Relaxed structures: Im-3m Mo(100) on Fm-3m TaC(100)

1 cell of Mo(100) on 1 of TaC(100), with [010] along [011]; the film is strained by +0.1% and +0.1% in the plane and +0.1% along its normal. The learned potential PET-MAD placed the film on the substrate, for up to three pairs of terminations. DFT then relaxed up to 6 Å on each side of the interface, with the rest of the substrate held and the rest of the film rigid, and the same atoms of each slab alone.

The interface (C6Mo8Ta6), relaxed in r2SCAN+rVV10:
20
Lattice="3.1504 0 0 0 3.1504 0 0 0 38.4" pbc="T T F"
C 0.004 0.003 7.204
Ta 1.579 1.579 7.427
C 1.576 1.576 9.485
Ta 0 0 9.564
C 0 0 11.736
Ta 1.575 1.575 11.736
Ta 0 0 13.916
C 1.575 1.575 13.963
C 0 0 16.18
Ta 1.575 1.575 16.2
C 1.575 1.575 18.347
Ta 0 0 18.383
Mo 1.575 1.575 20.431
Mo 0 3.15 21.899
Mo 1.575 1.575 23.508
Mo 0 3.149 25.029
Mo 1.575 1.574 26.632
Mo 0.002 0 28.164
Mo 1.578 1.574 29.823
Mo 0.01 0.004 31.175

The strained slab of Im-3m Mo(100) alone (Mo8), relaxed in r2SCAN+rVV10:
8
Lattice="3.1504 0 0 0 3.1504 0 0 0 24" pbc="T T F"
Mo 1.583 1.578 6.694
Mo 0.003 3.149 8.057
Mo 1.578 1.575 9.687
Mo 0.001 3.15 11.203
Mo 1.576 1.574 12.799
Mo 0.003 0 14.33
Mo 1.579 1.575 15.99
Mo 0.011 0.004 17.341
